Relaxed structures from a DFT study of an O vacancy holding one H in amorphous In-Ga-Zn oxide (In:Ga:Zn = 2:3:1)

They can include metastable forms and reference structures, such as a clean host or a free molecule. Learned potentials proposed many of the starting structures, and made any amorphous part.

A periodic cell (Ga36HIn24O101Zn12, charge +1), relaxed in HSE06:
174
Lattice="13.1329 0 0 0 13.1329 0 0 0 13.1329" pbc="T T T"
O 3.92 2.072 0.254
O 9.559 3.701 0.305
Ga 9.953 1.867 0.436
Ga 5.079 9.23 0.412
In 7.511 7.125 0.537
O 12.587 8.966 0.453
Ga 3.89 12.184 0.494
O 0.476 0.083 0.617
In 7.437 3.614 0.57
O 10.324 11.474 0.617
Ga 12.814 1.685 0.831
Ga 7.076 13.114 0.826
O 11.777 5.301 0.871
O 3.67 5.134 1.004
In 8.283 10.274 0.987
O 8.205 1.461 1.161
Zn 2.695 6.79 1.197
In 12.355 7.228 1.341
O 2.045 10.634 1.298
O 4.875 10.897 1.288
O 0.792 3.034 1.408
O 6.621 8.857 1.403
O 11.176 0.995 1.605
O 9.33 6.689 1.565
Ga 10.01 4.93 1.728
O 3.844 8.367 1.713
O 3.292 0.028 1.926
O 5.846 3.202 1.921
Ga 4.366 1.621 1.979
O 7.489 11.817 2.075
Ga 11.072 12.252 2.101
O 0.956 6.346 2.191
O 6.186 6.309 2.17
O 5.91 0.64 2.394
In 1.314 12.404 2.404
Zn 13.052 4.49 2.463
O 8.363 4.227 2.559
Ga 2.905 9.707 2.626
O 9.328 9.793 2.711
O 12.547 11.288 2.71
In 4.59 4.698 2.824
Zn 5.447 7.976 2.911
Zn 9.778 8.002 3.05
In 7.202 2.202 3.209
O 3.521 2.764 3.176
In 5.627 11.721 3.159
O 11.13 4.811 3.281
O 11.815 8.039 3.297
O 1.431 8.876 3.482
O 9.901 12.4 3.539
O 0.875 0.924 3.683
In 7.548 5.81 3.689
Ga 1.828 2.45 3.821
Ga 1.653 7.048 3.797
Ga 12.839 9.717 3.773
O 4.121 10.306 3.829
O 3.332 6.288 3.864
O 0.967 4.007 4.091
Ga 8.8 10.896 4.068
O 8.86 2.052 4.317
O 1.844 11.764 4.424
O 5.769 4.968 4.494
O 8.781 7.25 4.482
O 6.978 10.718 4.5
Ga 10.059 0.751 4.575
Zn 11.842 6.484 4.551
O 5.693 7.942 4.811
O 4.699 12.677 4.84
O 11.401 2.055 4.919
In 10.139 3.747 4.871
O 6.085 2.429 5.024
O 0.583 6.538 5.188
Ga 3.446 11.387 5.315
Ga 1.337 0.145 5.443
O 8.286 4.669 5.489
O 12.689 10.149 5.499
In 4.493 1.37 5.629
O 2.42 1.819 5.649
In 4.569 6.299 5.623
Ga 5.987 9.579 5.586
O 9.714 10.491 5.625
Ga 1.135 4.87 5.695
O 11.04 5.468 5.942
Ga 6.661 3.886 6.04
Zn 9.25 6.3 6.12
O 10.296 0.055 6.285
In 11.479 11.481 6.348
O 4.392 10.172 6.411
Zn 8.907 9.133 6.549
O 13.015 0.296 6.559
O 2.763 4.711 6.576
Ga 11.428 1.528 6.7
O 2.542 12.369 6.846
O 0.276 3.916 7.033
O 5.701 5.154 7.027
O 3.513 7.311 7.069
O 7.068 9.386 7.07
O 10.305 3.216 7.162
Zn 1.966 2.871 7.336
O 9.408 7.612 7.445
O 7.355 2.668 7.462
Ga 3.68 9.024 7.627
O 4.687 1.362 7.702
In 11.717 4.65 7.829
Zn 1.332 11.173 7.83
O 1.963 9.413 8.129
Ga 8.846 3.362 8.272
O 12.548 11.557 8.299
In 2.88 5.808 8.389
O 11.632 1.417 8.481
Ga 13.047 0.257 8.641
O 1.43 1.484 8.735
Ga 6.165 1.895 8.674
O 8.351 5.086 8.675
In 3.366 0.248 8.843
Ga 6.733 9.021 8.809
In 6.294 5.55 8.949
Ga 9.096 6.758 9.019
O 4.901 9.043 9.023
O 10.957 5.994 9.089
O 2.507 3.83 9.28
O 12.434 8.847 9.305
O 7.263 7.36 9.41
O 5.775 3.568 9.466
Ga 1.151 8.651 9.607
O 1.563 6.807 9.657
O 1.963 12.061 9.676
O 4.443 6.188 9.757
O 4.69 11.92 9.781
O 6.982 0.686 9.851
O 9.268 2.653 9.924
O 7.59 10.147 10.03
Zn 12.1 10.708 10.032
Ga 1.101 2.813 10.11
O 12.504 3.548 10.109
Ga 11.598 7.412 10.085
Ga 4.108 3.51 10.172
O 4.173 1.648 10.437
O 9.819 7.873 10.353
O 12.528 0.223 10.504
In 11.19 1.845 10.488
Ga 3.329 11.06 10.644
In 4.342 8.076 10.777
O 2.613 9.37 10.781
Ga 8.058 1.692 10.931
Ga 8.989 9.361 10.995
In 6.326 11.62 11.002
O 10.376 10.634 11.097
H 0.508 8.408 11.192
O 12.33 6.499 11.51
Ga 1.095 6.557 11.479
O 1.484 1.994 11.689
O 0.066 10.946 11.734
In 1.01 12.944 11.724
O 4.051 4.255 11.806
O 5.03 9.978 11.816
O 9.586 0.983 11.857
Ga 5.067 1.581 12.036
Zn 9.649 12.196 12.013
O 6.778 2.368 12.082
In 12.219 4.463 12.107
O 1.163 4.798 12.056
O 2.836 11.987 12.175
O 7.774 11.899 12.501
O 11.727 2.446 12.602
O 5.063 7.379 12.565
O 2.032 7.539 12.721
O 8.5 8.811 12.669
In 1.319 9.55 12.726
O 6.809 5.355 12.752
Ga 4.954 5.525 12.767
Zn 11.615 10.386 12.813
O 5.479 13.046 12.777
In 2.395 3.453 13.065

A periodic cell (Ga36HIn24O101Zn12, charge +1), relaxed in r2SCAN:
174
Lattice="13.1329 0 0 0 13.1329 0 0 0 13.1329" pbc="T T T"
O 3.858 1.991 0.294
O 9.585 3.741 0.264
Ga 5.059 9.28 0.345
Ga 9.973 1.903 0.436
In 7.539 7.153 0.534
O 12.541 9.081 0.495
Ga 3.917 12.316 0.496
O 0.489 0.054 0.624
In 7.442 3.675 0.575
O 10.294 11.535 0.666
Ga 12.821 1.665 0.787
O 11.806 5.302 0.816
Ga 7.081 0.014 0.862
O 3.622 5.133 0.991
In 8.281 10.288 0.973
O 8.233 1.493 1.183
Zn 2.72 6.824 1.155
In 12.586 7.21 1.153
O 6.584 8.869 1.345
O 2.054 10.689 1.335
O 4.865 10.954 1.252
O 0.788 3.005 1.38
O 9.321 6.684 1.546
O 11.195 1.025 1.622
O 3.817 8.401 1.633
Ga 10.04 4.954 1.701
O 5.822 3.187 1.897
O 3.3 0.033 2.007
Ga 4.391 1.627 2.029
O 6.144 6.308 2.128
O 7.546 11.831 2.132
Ga 11.091 12.276 2.14
O 1.018 6.221 2.181
O 5.94 0.632 2.4
O 8.35 4.241 2.536
Zn 13.078 4.449 2.464
In 1.316 12.393 2.454
Ga 2.899 9.712 2.635
O 9.355 9.792 2.695
O 12.56 11.289 2.728
In 4.56 4.672 2.818
Zn 5.365 7.955 2.897
Zn 9.846 7.994 2.988
O 11.859 7.991 3.149
In 5.658 11.662 3.138
In 7.271 2.218 3.195
O 3.519 2.72 3.249
O 11.162 4.794 3.233
O 1.429 8.819 3.412
O 9.958 12.406 3.609
In 7.523 5.853 3.686
Ga 12.809 9.639 3.69
O 3.403 6.316 3.82
Ga 1.686 6.99 3.753
O 4.202 10.171 3.815
O 0.856 0.794 3.857
Ga 1.835 2.338 3.933
Ga 8.773 10.891 4.04
O 0.982 3.915 4.058
O 8.961 2.084 4.313
O 8.83 7.259 4.433
O 5.796 4.879 4.463
Zn 11.85 6.516 4.451
O 6.965 10.589 4.487
O 1.927 11.603 4.461
Ga 10.172 0.787 4.609
O 5.766 7.796 4.785
O 4.78 12.59 4.824
In 10.197 3.803 4.87
O 11.513 2.106 4.967
O 6.166 2.338 5.025
O 0.579 6.471 5.085
Ga 3.564 11.277 5.325
O 12.538 9.961 5.427
O 8.323 4.694 5.482
In 4.567 6.184 5.629
Ga 6.012 9.429 5.587
Ga 1.465 13.074 5.552
In 4.561 1.277 5.656
O 2.45 1.671 5.701
Ga 1.048 4.799 5.669
O 9.58 10.576 5.674
O 11.082 5.548 5.899
Ga 6.724 3.827 6.011
Zn 9.279 6.358 6.098
O 10.483 0.149 6.331
In 11.436 11.421 6.28
O 4.402 10.004 6.416
O 2.738 4.594 6.464
Zn 8.854 9.197 6.637
Ga 11.388 1.789 6.786
O 0.162 3.645 6.855
O 2.807 12.281 6.87
O 0.178 12.631 6.901
O 5.719 5.051 6.998
O 3.537 7.22 7.093
O 10.399 3.344 7.223
O 6.995 9.274 7.15
Zn 1.985 2.867 7.272
O 9.518 7.67 7.43
O 7.444 2.647 7.458
Ga 3.592 8.937 7.641
O 4.764 1.318 7.722
In 11.969 4.947 7.794
Zn 1.436 11.129 7.765
O 0.578 6.281 7.921
O 1.799 9.278 8.057
Ga 8.895 3.457 8.258
In 2.629 5.75 8.283
H 11.679 9.77 8.326
O 11.811 10.729 8.338
O 11.911 1.394 8.435
O 8.368 5.171 8.578
Ga 0.241 0.307 8.691
O 1.58 1.635 8.74
Ga 6.211 1.916 8.676
Ga 0.633 7.962 8.766
In 3.394 0.267 8.934
In 6.33 5.566 8.888
Ga 6.611 9.018 8.92
Ga 9.135 6.825 9.011
O 4.745 8.953 9.125
O 10.886 5.949 9.211
O 2.512 3.92 9.338
O 5.931 3.564 9.513
O 7.285 7.381 9.461
O 1.588 12.257 9.462
O 4.398 5.87 9.666
O 4.618 11.895 9.791
O 7.014 0.667 9.891
O 9.297 2.66 9.881
O 1.962 7.069 9.997
Ga 11.691 7.441 9.996
O 7.559 10.217 10.003
O 12.51 3.562 10.104
Ga 4.204 3.737 10.113
Ga 1.159 2.933 10.167
O 9.94 8.074 10.222
Zn 11.967 11.247 10.199
O 4.198 1.766 10.401
In 11.214 1.844 10.409
O 12.399 0.065 10.456
In 3.921 7.767 10.648
Ga 8.066 1.768 10.939
In 6.417 11.839 10.942
Ga 8.973 9.436 10.963
Ga 3.681 10.851 10.963
O 2.622 9.41 11.17
O 10.307 10.746 11.174
Ga 1.109 6.461 11.508
O 12.381 6.567 11.509
O 1.426 1.932 11.676
In 1.012 12.925 11.714
O 5.208 10.136 11.823
O 0.006 10.97 11.755
O 9.58 1.047 11.851
O 4.17 4.132 11.885
O 1.177 4.678 11.932
Ga 5.043 1.728 12.031
O 6.798 2.441 12.088
In 12.149 4.462 12.061
O 2.898 12.092 12.128
Zn 9.624 12.298 12.105
O 4.785 7.368 12.473
O 11.728 2.407 12.556
O 8.535 8.823 12.635
O 7.773 11.941 12.564
O 6.806 5.423 12.714
O 5.502 0.021 12.755
Ga 4.953 5.531 12.791
In 1.284 9.652 12.79
Zn 11.518 10.401 12.838
O 1.525 7.508 12.942
In 2.392 3.411 13.095

A periodic cell (Ga36HIn24O101Zn12, charge +1), relaxed in HSE06:
174
Lattice="13.1329 0 0 0 13.1329 0 0 0 13.1329" pbc="T T T"
O 3.885 2.026 0.294
O 9.584 3.73 0.274
Ga 5.052 9.282 0.348
Ga 9.965 1.896 0.439
O 12.529 9.04 0.438
In 7.551 7.157 0.544
Ga 3.925 12.326 0.488
O 0.487 0.063 0.628
In 7.451 3.678 0.581
O 10.289 11.522 0.678
Ga 12.81 1.663 0.79
O 11.815 5.316 0.809
Ga 7.071 0.02 0.854
O 3.642 5.142 0.999
In 8.271 10.29 0.979
Zn 2.722 6.826 1.139
O 8.223 1.49 1.177
In 12.594 7.209 1.168
O 0.776 3.014 1.346
O 6.582 8.869 1.327
O 2.024 10.671 1.335
O 4.835 10.953 1.261
O 9.341 6.684 1.51
O 11.187 1.012 1.617
O 3.82 8.401 1.635
Ga 10.051 4.956 1.689
O 5.846 3.2 1.913
O 3.283 0.049 1.977
Ga 4.386 1.629 2.025
O 6.166 6.323 2.139
O 7.513 11.829 2.103
Ga 11.077 12.272 2.149
O 1.024 6.237 2.189
O 5.929 0.638 2.404
In 1.314 12.392 2.444
O 8.37 4.241 2.529
Zn 13.101 4.444 2.462
Ga 2.902 9.716 2.626
O 9.322 9.791 2.705
O 12.554 11.289 2.72
In 4.562 4.674 2.821
Zn 5.384 7.963 2.9
Zn 9.847 7.995 2.958
O 11.863 8.003 3.142
In 5.661 11.66 3.134
In 7.248 2.208 3.204
O 3.514 2.741 3.213
O 11.167 4.779 3.221
O 1.439 8.823 3.423
O 9.944 12.4 3.619
In 7.529 5.819 3.67
Ga 12.821 9.649 3.696
O 3.407 6.311 3.842
Ga 1.7 6.998 3.759
O 4.207 10.176 3.802
O 0.885 0.793 3.858
Ga 1.867 2.331 3.947
O 0.995 3.895 4.059
Ga 8.786 10.873 4.074
O 8.935 2.073 4.306
Zn 11.862 6.495 4.42
O 8.836 7.218 4.379
O 1.932 11.601 4.433
O 5.796 4.89 4.457
O 6.972 10.61 4.499
Ga 10.137 0.777 4.628
O 5.766 7.826 4.797
O 4.783 12.58 4.815
In 10.185 3.798 4.851
O 11.468 2.098 4.983
O 6.139 2.345 5.039
O 0.582 6.455 5.069
Ga 3.561 11.269 5.306
O 12.533 9.99 5.421
O 8.325 4.679 5.477
Ga 1.477 13.063 5.542
In 4.597 6.213 5.625
Ga 6.01 9.455 5.597
In 4.585 1.231 5.701
O 2.485 1.661 5.697
Ga 1.068 4.794 5.657
O 9.593 10.575 5.703
O 11.066 5.546 5.869
Ga 6.727 3.827 6.015
Zn 9.278 6.377 6.059
O 10.47 0.138 6.342
In 11.443 11.424 6.303
O 4.382 9.992 6.404
O 2.733 4.582 6.481
Zn 8.836 9.246 6.713
Ga 11.348 1.786 6.802
O 0.159 3.668 6.845
O 2.809 12.275 6.836
O 0.188 12.64 6.897
O 5.748 5.08 6.983
O 3.542 7.207 7.092
O 10.39 3.352 7.229
O 6.973 9.337 7.174
Zn 1.97 2.861 7.258
O 9.454 7.661 7.419
O 7.443 2.654 7.472
Ga 3.588 8.924 7.636
In 11.967 4.983 7.736
O 4.783 1.272 7.75
Zn 1.469 11.14 7.768
O 0.583 6.295 7.911
O 1.803 9.278 8.055
Ga 8.898 3.458 8.275
In 2.618 5.747 8.276
H 11.739 9.771 8.335
O 11.805 10.733 8.347
O 11.918 1.393 8.432
Ga 0.255 0.317 8.679
O 1.592 1.642 8.738
Ga 6.219 1.914 8.689
O 8.353 5.149 8.655
Ga 0.635 7.965 8.762
In 6.316 5.56 8.886
Ga 6.592 9.017 8.932
In 3.405 0.282 8.985
Ga 9.116 6.815 9.005
O 4.729 8.947 9.129
O 10.886 5.96 9.151
O 2.501 3.933 9.356
O 7.261 7.375 9.438
O 5.9 3.565 9.492
O 1.61 12.274 9.45
O 4.388 5.873 9.652
O 4.619 11.896 9.814
O 7.017 0.669 9.906
O 9.311 2.624 9.876
O 1.955 7.07 9.996
Ga 11.678 7.422 9.984
O 7.555 10.202 10.016
O 12.521 3.535 10.144
Ga 4.19 3.752 10.12
Ga 1.164 2.924 10.169
O 9.923 8.052 10.222
Zn 11.963 11.259 10.21
O 12.423 0.073 10.447
O 4.199 1.777 10.417
In 11.229 1.84 10.411
In 3.902 7.759 10.64
Ga 8.083 1.756 10.949
In 6.42 11.827 10.938
Ga 8.976 9.424 10.97
Ga 3.68 10.85 10.981
O 2.627 9.41 11.187
O 10.305 10.739 11.175
Ga 1.098 6.458 11.502
O 12.379 6.524 11.469
O 1.444 1.925 11.674
In 1.011 12.928 11.727
O 5.206 10.152 11.838
O 0.011 10.981 11.765
O 9.591 1.035 11.857
O 4.171 4.151 11.885
Ga 5.061 1.743 12.034
O 1.191 4.685 11.954
O 6.815 2.453 12.084
In 12.184 4.442 12.083
O 2.895 12.099 12.13
Zn 9.612 12.284 12.118
O 4.764 7.368 12.456
O 11.722 2.404 12.563
O 8.535 8.834 12.646
O 7.76 11.947 12.553
O 6.808 5.433 12.744
O 5.501 0.036 12.764
Ga 4.958 5.541 12.795
In 1.272 9.644 12.784
Zn 11.516 10.399 12.843
O 1.516 7.503 12.934
In 2.398 3.406 13.089
